Relaxed structures from a DFT study of an N vacancy near the interface of Si2N2O on Si(001)

They can include metastable forms and reference structures, such as a clean host or a free molecule. Learned potentials proposed many of the starting structures, and made any amorphous part.

A periodic cell (H8N49O25Si161, charge -1), relaxed in r2SCAN:
243
Lattice="11.5491 0 0 0 11.5491 0 -0.0578 0.2343 28.0609" pbc="T T T"
O 7.353 7.616 0.034
N 11.273 0.242 0.147
N 8.132 0.107 0.189
N 3.472 3.337 0.357
Si 9.491 3.861 0.666
Si 5.906 7.667 0.828
Si 6.472 11.497 0.78
Si 1.325 0.344 0.875
Si 5.074 3.696 0.921
Si 1.345 7.769 0.903
Si 10.458 7.822 0.974
Si 9.688 0.113 1.061
Si 2.034 4.021 1.123
Si 9.631 5.849 2.026
Si 1.872 9.815 2.033
Si 5.601 5.727 2.145
Si 5.924 9.633 2.142
Si 5.751 1.826 2.151
Si 9.528 2.084 2.287
Si 9.761 9.667 2.28
Si 1.641 2.091 2.408
Si 1.913 5.981 2.353
Si 7.654 5.803 3.417
Si 3.865 9.754 3.394
Si 3.763 1.93 3.508
Si 7.604 1.991 3.595
Si 11.464 5.781 3.583
Si 7.776 9.612 3.579
Si 0.091 9.743 3.636
Si 3.833 5.937 3.659
Si 11.354 2.065 3.769
Si 3.809 0.049 4.894
Si 3.82 3.901 4.868
Si 7.664 3.942 4.892
Si 7.684 7.69 4.904
Si 11.531 7.759 4.923
Si 3.85 7.888 4.915
Si 7.687 11.581 4.913
Si 11.504 0.082 5.018
Si 11.476 3.971 5.06
Si 5.736 3.945 6.245
Si 1.914 0.076 6.307
Si 5.746 0.064 6.256
Si 1.926 3.917 6.281
Si 9.534 3.944 6.337
Si 9.599 7.746 6.299
Si 1.918 7.777 6.282
Si 5.764 7.797 6.29
Si 9.569 11.599 6.336
Si 5.757 2.016 7.606
Si 1.936 5.833 7.633
Si 5.73 5.845 7.639
Si 1.919 2.008 7.653
Si 9.577 2.001 7.666
Si 9.582 5.842 7.697
Si 1.894 9.698 7.659
Si 5.759 9.722 7.658
Si 9.572 9.677 7.683
Si 3.846 2.029 8.995
Si 7.653 2.012 9.013
Si 11.527 2.008 8.997
Si 0.005 5.803 8.993
Si 3.824 5.822 9.024
Si 7.645 5.838 9.031
Si 3.829 9.715 9.019
Si 11.525 9.691 9.023
Si 7.654 9.724 9.052
Si 0.002 7.726 10.329
Si 3.827 7.759 10.338
Si -0.017 0.098 10.363
Si 3.839 0.13 10.364
Si 7.66 0.123 10.406
Si -0.006 3.902 10.406
Si 3.82 3.907 10.423
Si 7.661 3.905 10.417
Si 7.644 7.77 10.36
Si 9.612 7.734 11.642
Si 9.616 0.11 11.728
Si 1.916 0.168 11.722
Si 5.724 7.73 11.712
Si 1.918 7.764 11.698
Si 5.73 0.132 11.773
Si 1.896 3.902 11.82
Si 5.737 3.884 11.799
Si 9.612 3.896 11.77
Si 1.909 9.748 12.957
Si 5.7 9.68 12.987
Si 9.628 9.662 12.951
Si 5.755 5.821 13.119
Si 1.927 5.877 13.119
Si 9.577 5.864 13.064
Si 9.661 1.983 13.183
Si 1.895 1.999 13.265
Si 5.727 2.012 13.26
Si 7.671 9.542 14.208
Si 3.779 9.704 14.339
Si 0.005 9.834 14.284
Si 11.497 5.999 14.391
Si 7.739 1.938 14.535
Si 3.861 5.811 14.511
Si 7.683 5.776 14.479
Si -0.025 2.043 14.696
Si 3.796 1.99 14.713
Si 7.661 11.364 15.596
Si 3.787 7.813 15.723
Si 7.609 7.751 15.739
Si -0.011 8.004 15.67
Si 0.014 4.197 15.849
Si 7.832 3.886 15.913
Si 3.805 11.443 15.913
Si 11.445 11.498 15.951
Si 3.828 4.014 16.084
Si 9.569 8.221 16.914
Si 5.851 10.697 16.907
Si 1.865 7.878 17.087
Si 5.66 8.18 17.069
Si 5.911 3.668 17.241
Si 9.366 11.118 17.17
Si 9.754 4.417 17.327
Si 1.823 4.661 17.313
Si 1.839 11.107 17.265
O 9.269 1.016 17.981
N 1.706 6.315 18.025
N 1.91 9.451 17.991
N 9.109 9.587 18.053
N 6.094 2.197 18.273
H 10.097 3.343 18.283
O 5.326 7.262 18.428
O 1.533 3.509 18.458
Si 9.787 6.578 18.469
N 1.956 0.663 18.602
N 6.326 4.694 18.629
Si 6.167 0.498 18.741
N 8.264 7.139 19.071
Si 1.766 2.219 19.4
Si 5.513 5.974 19.427
Si 8.859 1.461 19.48
Si 6.662 3.265 19.521
Si 8.312 8.833 19.486
N 11.038 7.039 19.645
N 4.873 11.204 19.617
Si 3.334 0.34 19.723
Si 1.132 6.559 19.685
Si 1.659 9.456 19.701
N 7.509 0.48 19.872
H 7.921 6.66 19.9
O 6.828 9.372 19.933
N 3.406 2.053 19.951
N 8.257 3.014 19.98
N 4.117 5.133 19.989
O 0.081 9.642 20.044
N 2.117 7.912 20.348
O 10.169 1.177 20.388
N 2.525 10.632 20.615
Si 4.136 3.412 20.668
Si 10.856 8.383 20.75
N 1.357 5.314 20.775
O 6.276 6.463 20.832
Si 5.535 10.001 20.767
N 0.849 2.511 20.889
O 5.727 3.129 20.857
N 9.232 8.735 20.937
Si 3.014 5.47 21.241
N 4.738 8.577 21.435
Si 10.893 2.083 21.532
Si 7.532 0.331 21.6
Si 8.473 3.228 21.713
O 10.084 3.507 21.737
Si 1.353 3.907 21.78
Si 3.087 8.121 21.823
N 3.071 3.877 21.875
N 6.058 11.128 21.996
Si 5.914 7.43 22.123
H 7.722 4.391 22.169
O -0.035 8.189 22.221
Si 2.454 10.76 22.295
N 8.735 10.928 22.262
N 8.131 1.718 22.498
N 3.061 6.571 22.52
Si 8.697 9.253 22.486
O 3.648 11.718 22.714
N 7.18 8.427 22.751
O 1.115 11.377 22.885
N 2.615 9.244 23.009
N 10.866 1.45 23.119
Si 5.165 0.307 23.232
Si 9.326 0.581 23.393
N 5.202 2.019 23.402
N 0.818 4.272 23.437
H 6.09 2.496 23.493
N 5.379 6.357 23.475
H 6.918 8.616 23.719
Si 11.025 8.118 23.79
Si 0.845 1.081 23.878
N 2.234 2.113 23.945
O 7.924 6.015 23.897
N 9.673 9.16 23.928
Si 3.77 5.962 24
N 10.511 6.503 23.951
Si 3.903 2.588 24.317
N 3.515 4.298 24.444
Si 11.298 5.1 24.422
Si 1.907 3.661 24.644
Si 6.504 5.897 24.634
Si 2.169 9.356 24.659
Si 9.197 5.943 24.848
N 5.436 11.32 24.826
N 0.85 8.225 24.861
N 9.856 4.335 25.01
H 1.768 10.693 24.988
H 5.326 10.353 25.097
O 6.514 4.381 25.218
Si 9.003 10.386 25.213
O 0.533 0.766 25.447
N 3.178 6.769 25.412
O 3.439 9.286 25.745
O 6.396 7.026 25.81
N 0.615 5.542 25.897
Si 1.474 6.983 25.879
O 7.927 9.22 25.874
N 4.118 2.03 25.983
Si 5.402 0.912 26.115
N 9.644 1.627 26.24
N 6.84 1.865 26.192
O 8.898 6.732 26.24
O 10.325 10.529 26.217
N 1.643 3.25 26.311
Si 9.696 3.33 26.386
Si 10.91 0.478 26.504
Si 8.145 0.729 26.486
Si 7.666 7.777 26.514
Si 6.853 3.537 26.596
Si 3.528 7.932 26.649
Si 2.927 2.429 27.138
Si 0.75 4.385 27.229
N 8.348 3.848 27.34
N 1.97 7.664 27.397
O 5.422 11.613 27.522
N 10.768 3.829 27.643
O 5.768 4.171 27.58
H 10.002 8.255 27.628
O 4.685 8.025 27.74
O 2.368 1.023 27.792

A periodic cell (H8N49O25Si161, net moment 1 μB), relaxed in r2SCAN:
243
Lattice="11.5491 0 0 0 11.5491 0 -0.0578 0.2343 28.0609" pbc="T T T"
N 8.152 0.031 0.071
N 11.289 0.225 0.134
O 7.339 7.408 0.15
N 3.477 3.317 0.343
Si 9.488 3.81 0.65
Si 6.486 11.45 0.736
Si 1.345 0.322 0.871
Si 5.086 3.648 0.901
Si 5.863 7.598 0.88
Si 1.351 7.747 0.92
Si 9.691 0.063 1.021
Si 10.465 7.773 0.985
Si 2.042 3.998 1.123
Si 9.623 5.8 2.023
Si 1.876 9.796 2.035
Si 5.772 1.783 2.134
Si 5.932 9.603 2.128
Si 5.567 5.663 2.167
Si 9.515 2.032 2.263
Si 9.758 9.632 2.265
Si 1.649 2.066 2.402
Si 1.909 5.951 2.36
Si 7.643 5.773 3.411
Si 3.871 9.731 3.388
Si 3.774 1.894 3.498
Si 7.606 1.964 3.592
Si 11.456 5.745 3.581
Si 7.777 9.59 3.573
Si 0.087 9.722 3.627
Si 11.35 2.029 3.748
Si 3.815 5.891 3.681
Si 3.815 3.858 4.877
Si 7.661 3.917 4.889
Si 7.681 7.665 4.896
Si 11.526 7.734 4.913
Si 3.853 7.862 4.909
Si 3.811 11.571 4.892
Si 7.688 11.558 4.912
Si 11.501 0.058 5.013
Si 11.468 3.933 5.051
Si 5.734 3.922 6.246
Si 1.912 0.056 6.302
Si 1.916 3.882 6.279
Si 9.531 3.922 6.334
Si 9.596 7.728 6.292
Si 1.916 7.759 6.272
Si 5.764 7.78 6.286
Si 5.747 11.595 6.255
Si 9.569 11.582 6.335
Si 5.756 1.997 7.608
Si 1.933 5.812 7.62
Si 5.729 5.828 7.634
Si 1.915 1.984 7.657
Si 9.574 1.984 7.666
Si 9.581 5.826 7.69
Si 1.892 9.679 7.653
Si 5.758 9.706 7.655
Si 9.571 9.66 7.679
Si 3.844 2.017 8.995
Si 7.652 2.002 9.015
Si 11.523 1.995 8.999
Si 0.005 5.793 8.986
Si 3.821 5.81 9.016
Si 7.645 5.828 9.027
Si 3.827 9.705 9.015
Si 7.653 9.715 9.049
Si 11.524 9.681 9.018
Si 0.003 7.718 10.322
Si 3.826 7.75 10.332
Si -0.019 0.087 10.362
Si 3.837 0.119 10.366
Si 7.659 0.114 10.406
Si -0.006 3.895 10.402
Si 3.819 3.901 10.42
Si 7.661 3.9 10.415
Si 7.644 7.762 10.355
Si 9.613 7.733 11.635
Si 9.614 0.109 11.727
Si 1.913 0.166 11.723
Si 5.723 7.727 11.707
Si 1.918 7.764 11.692
Si 5.729 0.129 11.775
Si 1.895 3.903 11.818
Si 5.736 3.885 11.797
Si 9.612 3.898 11.766
Si 9.629 9.66 12.948
Si 1.908 9.747 12.956
Si 5.7 9.676 12.988
Si 5.757 5.823 13.118
Si 1.926 5.882 13.114
Si 9.578 5.868 13.059
Si 9.662 1.988 13.18
Si 1.893 2.004 13.263
Si 5.726 2.016 13.259
Si 7.674 9.543 14.206
Si 3.779 9.71 14.34
Si 0.002 9.842 14.283
Si 11.497 6.015 14.387
Si 7.743 1.948 14.531
Si 3.859 5.825 14.506
Si 7.687 5.785 14.478
Si 3.793 2.002 14.711
Si -0.027 2.06 14.697
Si 7.669 11.373 15.586
Si 3.781 7.824 15.728
Si 7.611 7.757 15.745
Si -0.02 8.018 15.674
Si 7.842 3.898 15.913
Si 0.009 4.223 15.85
Si 3.81 11.456 15.91
Si 11.451 11.513 15.944
Si 3.818 4.033 16.078
Si 9.565 8.233 16.933
Si 5.861 10.712 16.899
Si 1.855 7.9 17.091
Si 5.661 8.201 17.064
Si 5.906 3.693 17.219
Si 9.374 11.131 17.159
Si 9.759 4.446 17.343
Si 1.814 4.696 17.315
Si 1.843 11.128 17.261
O 9.277 1.03 17.974
N 1.681 6.346 18.041
N 1.904 9.474 17.997
N 9.111 9.614 18.065
N 6.094 2.217 18.262
H 10.133 3.363 18.279
O 5.335 7.302 18.44
O 1.537 3.541 18.462
Si 9.782 6.614 18.511
N 1.966 0.689 18.6
N 6.322 4.725 18.612
Si 6.175 0.518 18.729
N 8.279 7.194 19.145
Si 1.787 2.247 19.386
Si 5.521 6.006 19.421
Si 8.866 1.488 19.461
Si 6.661 3.295 19.489
Si 8.313 8.895 19.505
N 4.877 11.232 19.606
Si 3.341 0.369 19.716
Si 1.118 6.599 19.702
N 11.023 7.094 19.698
Si 1.664 9.487 19.704
N 7.525 0.507 19.884
N 3.422 2.082 19.948
N 8.271 3.057 19.911
O 6.82 9.407 19.947
N 4.126 5.161 19.981
H 7.93 6.721 19.974
O 0.094 9.696 20.077
O 10.163 1.21 20.398
N 2.111 7.944 20.363
N 2.541 10.659 20.617
Si 4.153 3.443 20.658
O 5.749 3.161 20.846
N 1.366 5.344 20.78
O 6.267 6.496 20.844
Si 10.841 8.459 20.779
Si 5.523 10.037 20.759
N 0.877 2.538 20.885
N 9.227 8.896 20.978
Si 3.028 5.501 21.232
Si 10.911 2.148 21.494
N 4.738 8.618 21.458
Si 7.503 0.408 21.609
Si 8.495 3.353 21.609
O 10.11 3.58 21.673
Si 1.378 3.937 21.777
Si 3.086 8.149 21.827
N 3.093 3.908 21.872
H 7.768 4.539 22.04
N 6.043 11.175 21.981
Si 5.91 7.462 22.133
O 11.465 8.259 22.269
Si 2.428 10.778 22.294
N 8.113 1.862 22.425
N 8.669 11.046 22.45
N 3.076 6.596 22.518
Si 8.663 9.345 22.54
N 7.177 8.464 22.784
O 3.622 11.719 22.754
O 1.08 11.416 22.856
N 2.58 9.26 23.009
N 10.869 1.549 23.109
Si 5.145 0.305 23.234
Si 9.28 0.858 23.346
N 5.204 2.014 23.4
H 6.084 2.51 23.442
N 0.841 4.308 23.433
N 5.388 6.379 23.491
Si 11.014 8.127 23.832
H 6.898 8.617 23.753
Si 0.849 1.117 23.858
N 2.237 2.138 23.934
O 7.924 6.008 23.909
Si 3.774 5.981 23.999
N 10.495 6.516 23.985
N 9.636 9.185 24.004
Si 3.911 2.601 24.312
N 3.531 4.313 24.449
Si 11.314 5.112 24.424
Si 1.92 3.684 24.644
Si 6.501 5.853 24.634
Si 2.162 9.363 24.664
N 5.424 11.274 24.815
Si 9.193 5.891 24.859
N 0.838 8.236 24.89
N 9.881 4.298 24.98
H 1.765 10.705 24.973
H 5.141 10.337 25.081
O 6.527 4.318 25.175
O 0.531 0.746 25.414
N 3.173 6.785 25.408
Si 9.004 10.133 25.389
O 3.432 9.293 25.753
N 0.619 5.54 25.906
O 6.398 6.922 25.866
Si 1.477 6.984 25.897
N 4.127 2.021 25.97
Si 5.388 0.877 26.087
N 6.862 1.789 26.102
O 7.963 9.079 26.115
N 9.675 1.584 26.191
O 10.363 10.483 26.243
N 1.647 3.243 26.3
O 8.899 6.595 26.296
Si 8.187 0.708 26.404
Si 9.719 3.297 26.361
Si 10.947 0.449 26.502
Si 6.865 3.467 26.552
Si 7.658 7.59 26.647
Si 3.532 7.935 26.658
Si 2.929 2.414 27.128
Si 0.755 4.369 27.232
N 8.355 3.772 27.304
N 1.981 7.657 27.41
O 5.779 4.074 27.547
O 5.412 11.595 27.497
N 10.772 3.793 27.624
H 10.008 8.19 27.635
O 4.711 8.02 27.726
O 2.368 1.003 27.766

A periodic cell (H8N49O25Si161, charge +1), relaxed in r2SCAN:
243
Lattice="11.5491 0 0 0 11.5491 0 -0.0578 0.2343 28.0609" pbc="T T T"
N 11.265 0.242 0.163
N 8.139 0.278 0.265
N 3.508 3.36 0.318
Si 9.58 3.834 0.795
Si 5.926 7.716 0.799
Si 6.419 11.543 0.827
Si 1.343 0.344 0.885
Si 5.076 3.788 0.942
Si 1.363 7.778 0.886
Si 10.475 7.804 0.961
Si 9.741 0.096 1.147
Si 2.076 4.041 1.12
Si 1.878 9.82 2.028
Si 5.765 1.895 2.146
Si 9.624 5.866 2.067
Si 5.612 5.798 2.171
Si 5.931 9.652 2.153
Si 1.934 6.002 2.348
Si 9.749 9.625 2.291
Si 1.666 2.106 2.401
Si 9.6 2.057 2.384
Si 7.651 5.826 3.449
Si 3.865 9.779 3.399
Si 3.782 1.971 3.512
Si 7.616 2.015 3.61
Si 11.491 5.793 3.592
Si 7.774 9.623 3.599
Si 0.098 9.755 3.631
Si 3.839 5.985 3.676
Si 11.431 2.084 3.826
Si 7.698 0.049 4.923
Si 3.825 0.077 4.89
Si 3.836 3.939 4.872
Si 7.676 3.961 4.912
Si 7.687 7.708 4.931
Si -0.01 7.777 4.929
Si 3.853 7.925 4.934
Si 11.527 0.081 5.035
Si 11.499 4.004 5.089
Si 1.937 0.087 6.315
Si 5.755 0.078 6.262
Si 9.583 0.065 6.342
Si 1.95 3.942 6.297
Si 5.744 3.961 6.256
Si 9.548 3.96 6.35
Si 1.923 7.8 6.293
Si 5.766 7.814 6.307
Si 9.61 7.761 6.309
Si 5.764 2.029 7.611
Si 1.949 5.856 7.644
Si 5.737 5.859 7.649
Si 1.93 2.023 7.654
Si 9.588 2.014 7.671
Si 9.591 5.858 7.705
Si 1.906 9.714 7.671
Si 5.767 9.738 7.667
Si 9.582 9.691 7.69
Si -0.012 2.018 8.998
Si 3.853 2.038 8.997
Si 7.662 2.022 9.014
Si 0.014 5.815 8.997
Si 3.833 5.835 9.034
Si 7.653 5.849 9.037
Si -0.015 9.705 9.028
Si 3.838 9.724 9.029
Si 7.664 9.734 9.057
Si 0.01 7.737 10.331
Si 3.836 7.769 10.347
Si -0.01 0.11 10.364
Si 3.845 0.14 10.365
Si 7.668 0.133 10.406
Si 0.001 3.91 10.405
Si 3.825 3.915 10.423
Si 7.668 3.914 10.416
Si 7.65 7.779 10.364
Si 9.619 7.737 11.641
Si 9.622 0.116 11.725
Si 1.921 0.174 11.72
Si 5.731 7.736 11.717
Si 1.924 7.767 11.701
Si 5.736 0.139 11.769
Si 1.901 3.905 11.818
Si 5.742 3.888 11.793
Si 9.618 3.901 11.766
Si 9.633 9.665 12.945
Si 5.704 9.69 12.984
Si 1.913 9.754 12.951
Si 5.757 5.82 13.115
Si 1.93 5.875 13.118
Si 9.582 5.865 13.06
Si 9.665 1.987 13.177
Si 1.899 2.001 13.261
Si 5.73 2.017 13.253
Si 7.675 9.55 14.199
Si 3.781 9.707 14.332
Si 0.009 9.832 14.275
Si 11.501 5.99 14.391
Si 7.742 1.941 14.523
Si 3.863 5.8 14.507
Si 7.684 5.774 14.468
Si -0.023 2.038 14.687
Si 3.8 1.988 14.703
Si 7.668 11.373 15.588
Si 3.788 7.807 15.704
Si 7.604 7.751 15.717
Si -0.004 8.001 15.658
Si 0.012 4.181 15.846
Si 7.829 3.884 15.902
Si 3.808 11.447 15.905
Si 11.445 11.496 15.94
Si 3.826 3.999 16.082
Si 9.566 8.221 16.878
Si 5.856 10.687 16.884
Si 5.657 8.168 17.049
Si 1.874 7.867 17.071
Si 5.912 3.652 17.23
Si 1.838 11.103 17.245
Si 9.37 11.122 17.161
Si 9.745 4.405 17.313
Si 1.818 4.636 17.311
O 9.283 1.004 18.011
N 1.714 6.297 18.009
N 1.931 9.447 17.974
N 9.106 9.583 18.031
N 6.097 2.182 18.274
H 10.06 3.35 18.302
Si 9.772 6.571 18.421
O 5.315 7.245 18.41
O 1.512 3.5 18.48
N 1.936 0.649 18.601
N 6.317 4.673 18.63
Si 6.163 0.481 18.717
N 8.255 7.133 19.044
Si 1.732 2.197 19.405
Si 5.496 5.957 19.401
Si 8.295 8.826 19.434
Si 8.844 1.439 19.498
Si 6.643 3.25 19.526
Si 1.121 6.548 19.649
N 11.032 7.043 19.593
N 4.86 11.198 19.588
Si 3.323 0.336 19.699
Si 1.675 9.457 19.677
N 7.493 0.455 19.88
H 7.91 6.646 19.866
O 6.814 9.362 19.909
N 3.373 2.039 19.968
N 8.231 2.985 20.024
N 4.099 5.122 19.989
O 0.093 9.663 20.005
N 2.111 7.903 20.32
O 10.115 1.132 20.457
N 2.54 10.631 20.62
Si 4.109 3.403 20.661
Si 10.866 8.391 20.67
Si 5.503 9.986 20.72
N 1.323 5.309 20.764
O 6.273 6.446 20.803
N 0.798 2.485 20.913
O 5.699 3.114 20.861
N 9.242 8.748 20.887
Si 2.982 5.46 21.226
N 4.713 8.565 21.403
Si 7.48 0.299 21.593
Si 10.852 2.045 21.579
Si 8.427 3.196 21.747
O 10.037 3.459 21.821
Si 1.318 3.9 21.761
Si 3.063 8.107 21.795
N 3.034 3.867 21.868
N 6.006 11.101 21.981
Si 5.888 7.428 22.059
O 0.01 8.168 22.131
H 7.667 4.342 22.227
Si 2.443 10.757 22.293
N 8.666 10.894 22.313
Si 8.683 9.213 22.416
N 8.064 1.677 22.546
N 3.025 6.56 22.51
N 7.152 8.441 22.691
O 1.087 11.378 22.864
O 3.621 11.664 22.859
N 2.591 9.229 22.981
Si 5.169 0.295 23.241
N 10.785 1.383 23.187
Si 9.228 0.566 23.403
N 5.168 2.009 23.387
H 6.031 2.535 23.373
N 0.783 4.245 23.436
N 5.354 6.37 23.422
H 6.748 8.86 23.528
Si 11.129 8.073 23.688
O 7.937 6.094 23.816
N 9.752 9.088 23.831
Si 0.808 1.046 23.898
N 10.543 6.502 23.883
N 2.185 2.092 23.96
Si 3.756 5.948 23.972
Si 3.86 2.564 24.289
N 3.493 4.28 24.434
Si 11.301 5.113 24.41
Si 1.882 3.65 24.639
Si 6.519 6.067 24.566
Si 2.202 9.357 24.632
Si 9.2 6.039 24.776
N 0.875 8.222 24.825
N 5.582 11.361 24.833
N 9.813 4.419 25.017
Si 9.217 10.225 25.023
H 1.783 10.688 24.974
H 5.517 10.392 25.12
O 6.558 4.585 25.252
N 3.194 6.76 25.4
O 0.483 0.735 25.47
O 6.406 7.267 25.668
O 3.474 9.287 25.709
O 7.97 9.429 25.808
N 0.618 5.56 25.878
Si 1.495 6.991 25.86
N 4.095 2.008 25.958
Si 5.414 0.933 26.12
O 8.874 6.869 26.144
O 10.248 10.551 26.238
N 9.663 1.708 26.271
N 6.745 2.032 26.285
N 1.618 3.254 26.317
Si 9.78 3.433 26.371
Si 7.67 7.954 26.432
Si 10.869 0.481 26.539
Si 6.749 3.72 26.593
Si 3.545 7.938 26.625
Si 8.176 1.694 27.124
Si 2.924 2.432 27.129
Si 0.792 4.44 27.234
N 8.33 3.559 27.42
N 1.979 7.686 27.369
O 5.452 11.633 27.519
N 10.759 3.974 27.645
O 5.814 4.448 27.64
H 10.005 8.235 27.62
O 4.69 8.02 27.726
O 2.367 1.031 27.788
O 7.294 7.992 28.005

A periodic cell (H8N49O25Si161, charge +1), relaxed in r2SCAN:
243
Lattice="11.5491 0 0 0 11.5491 0 -0.0578 0.2343 28.0609" pbc="T T T"
N 11.216 0.014 0.075
O 7.369 7.587 0.073
N 8.115 0.242 0.23
N 3.489 3.298 0.322
Si 1.287 0.248 0.815
Si 9.565 3.828 0.798
Si 6.404 11.505 0.804
Si 5.907 7.641 0.86
Si 1.373 7.735 0.917
Si 5.053 3.731 0.954
Si 10.485 7.771 0.996
Si 9.715 0.027 1.102
Si 2.064 3.99 1.127
Si 1.868 9.782 2.035
Si 5.75 1.841 2.147
Si 9.599 5.841 2.086
Si 5.568 5.732 2.212
Si 5.918 9.618 2.151
Si 9.602 2.007 2.34
Si 9.721 9.592 2.306
Si 1.616 2.027 2.354
Si 1.919 5.946 2.366
Si 3.855 9.748 3.402
Si 3.744 1.918 3.486
Si 7.626 5.794 3.464
Si 7.618 1.972 3.588
Si 11.469 5.761 3.602
Si 7.75 9.59 3.61
Si 0.081 9.733 3.632
Si 3.807 5.938 3.711
Si 11.409 2.045 3.812
Si 3.808 0.046 4.892
Si 3.806 3.881 4.873
Si 7.667 3.915 4.904
Si 7.662 7.677 4.941
Si 11.523 7.752 4.93
Si 3.834 7.895 4.941
Si 7.687 11.571 4.923
Si 11.511 0.055 5.039
Si 11.482 3.962 5.085
Si 5.728 3.92 6.245
Si 1.921 0.063 6.319
Si 5.742 0.057 6.26
Si 1.928 3.906 6.302
Si 9.534 3.927 6.349
Si 9.593 7.738 6.309
Si 1.904 7.778 6.298
Si 5.746 7.788 6.316
Si 9.569 11.589 6.346
Si 5.752 2.002 7.615
Si 1.933 5.828 7.641
Si 5.721 5.824 7.641
Si 1.915 1.995 7.665
Si 9.575 1.988 7.676
Si 9.578 5.831 7.701
Si 1.891 9.693 7.676
Si 5.753 9.718 7.668
Si 9.568 9.669 7.692
Si 3.842 2.019 9.002
Si 7.649 2.003 9.019
Si 11.523 1.998 9.006
Si 0 5.795 8.995
Si 3.82 5.811 9.03
Si 7.639 5.827 9.031
Si 3.826 9.709 9.03
Si 11.519 9.69 9.03
Si 7.649 9.718 9.058
Si -0.002 7.72 10.326
Si 3.827 7.75 10.34
Si 3.835 0.123 10.372
Si 7.657 0.116 10.411
Si 11.526 0.092 10.371
Si -0.011 3.896 10.407
Si 3.815 3.899 10.428
Si 7.658 3.898 10.418
Si 7.638 7.761 10.358
Si 9.609 7.727 11.635
Si 9.61 0.106 11.732
Si 1.91 0.163 11.725
Si 5.721 7.723 11.713
Si 1.914 7.758 11.691
Si 5.727 0.127 11.776
Si 1.89 3.897 11.82
Si 5.734 3.88 11.798
Si 9.608 3.893 11.769
Si 1.905 9.74 12.95
Si 9.626 9.653 12.945
Si 5.697 9.675 12.985
Si 5.753 5.816 13.118
Si 1.921 5.875 13.112
Si 9.575 5.862 13.06
Si 9.656 1.982 13.182
Si 1.888 1.996 13.262
Si 5.724 2.009 13.258
Si 7.669 9.535 14.199
Si 3.773 9.7 14.332
Si 0.002 9.826 14.276
Si 11.495 5.997 14.387
Si 7.736 1.939 14.531
Si 3.852 5.811 14.5
Si 7.683 5.778 14.474
Si -0.03 2.04 14.692
Si 3.79 1.991 14.702
Si 7.666 11.361 15.581
Si 3.785 7.81 15.715
Si 7.607 7.751 15.737
Si -0.012 8.001 15.666
Si 0.008 4.193 15.842
Si 7.831 3.891 15.905
Si 3.796 11.447 15.897
Si 11.444 11.493 15.938
Si 3.809 4.014 16.068
Si 9.568 8.224 16.908
Si 5.845 10.695 16.87
Si 1.867 7.877 17.078
Si 5.656 8.185 17.06
Si 5.892 3.694 17.206
Si 9.37 11.114 17.155
Si 9.752 4.417 17.321
Si 1.812 4.656 17.308
Si 1.834 11.108 17.251
O 9.283 1.025 17.954
N 1.71 6.311 18.02
N 1.918 9.454 17.985
N 9.117 9.591 18.06
N 6.066 2.215 18.239
H 10.109 3.35 18.282
O 5.323 7.292 18.442
O 1.518 3.518 18.475
Si 9.785 6.58 18.458
N 1.944 0.665 18.599
N 6.301 4.712 18.611
Si 6.148 0.514 18.681
N 8.274 7.146 19.092
Si 8.848 1.489 19.432
Si 1.75 2.217 19.396
Si 5.51 5.995 19.422
Si 6.633 3.277 19.481
Si 8.32 8.841 19.483
N 11.044 7.049 19.634
N 4.867 11.217 19.58
Si 3.328 0.35 19.7
Si 1.137 6.562 19.668
Si 1.675 9.464 19.69
N 7.494 0.507 19.82
N 8.24 3.044 19.926
H 7.942 6.665 19.923
O 6.841 9.397 19.936
N 3.387 2.057 19.961
N 4.121 5.146 20.004
O 0.098 9.661 20.046
N 2.128 7.915 20.339
O 10.134 1.208 20.382
N 2.547 10.64 20.617
Si 4.127 3.42 20.658
Si 10.871 8.392 20.722
Si 5.518 10.019 20.723
O 5.721 3.126 20.838
N 1.352 5.323 20.777
O 6.28 6.488 20.836
N 0.829 2.507 20.908
N 9.248 8.746 20.956
Si 3.009 5.477 21.243
N 4.738 8.606 21.428
Si 7.486 0.347 21.523
Si 10.86 2.107 21.52
Si 8.438 3.288 21.636
O 10.05 3.526 21.74
Si 1.347 3.914 21.768
Si 3.089 8.127 21.809
N 3.064 3.878 21.879
N 6.03 11.151 21.965
H 7.698 4.45 22.11
Si 5.924 7.483 22.097
O 0.011 8.185 22.188
N 8.733 10.985 22.214
Si 2.441 10.772 22.291
N 8.047 1.779 22.427
N 3.06 6.577 22.523
Si 8.713 9.316 22.475
N 7.185 8.512 22.752
O 1.071 11.392 22.833
O 3.625 11.695 22.815
N 2.606 9.248 22.994
N 10.765 1.445 23.134
Si 5.17 0.316 23.23
Si 9.187 0.721 23.25
H 6.009 2.579 23.331
N 5.166 2.028 23.397
N 0.794 4.274 23.429
N 5.38 6.432 23.471
H 6.764 8.914 23.591
Si 11.131 8.121 23.748
Si 0.774 1.051 23.868
O 7.963 6.111 23.854
N 9.798 9.207 23.923
N 2.155 2.099 23.967
Si 3.779 5.963 23.991
N 10.545 6.546 23.958
Si 3.844 2.569 24.292
N 3.486 4.289 24.447
Si 11.321 5.136 24.415
Si 6.548 6.132 24.614
Si 1.869 3.663 24.651
Si 2.237 9.383 24.651
O 8.699 11.585 24.666
Si 9.214 6.004 24.826
N 5.524 11.354 24.824
N 0.892 8.268 24.877
N 9.852 4.394 25.015
H 1.872 10.741 24.951
H 5.382 10.394 25.114
O 6.554 4.651 25.304
Si 9.375 10.21 25.3
O 0.394 0.62 25.398
N 3.212 6.776 25.413
O 6.496 7.361 25.693
O 3.491 9.294 25.749
N 0.659 5.56 25.876
Si 1.517 7.004 25.878
N 4.074 2.001 25.953
Si 5.404 0.936 26.105
O 8.892 6.732 26.25
O 8.24 9.363 26.158
N 6.734 2.043 26.279
N 1.585 3.231 26.319
Si 10.749 0.307 26.439
N 9.704 1.719 26.363
Si 9.806 3.426 26.393
Si 6.747 3.73 26.61
Si 7.761 7.873 26.586
Si 3.563 7.936 26.653
Si 8.173 1.69 27.11
Si 2.89 2.391 27.12
Si 0.796 4.442 27.243
N 8.33 3.561 27.421
N 1.999 7.673 27.398
O 5.431 11.627 27.5
H 10.044 8.227 27.644
O 2.318 0.976 27.74
N 10.755 4.032 27.662
O 5.803 4.425 27.673
O 4.724 7.985 27.736
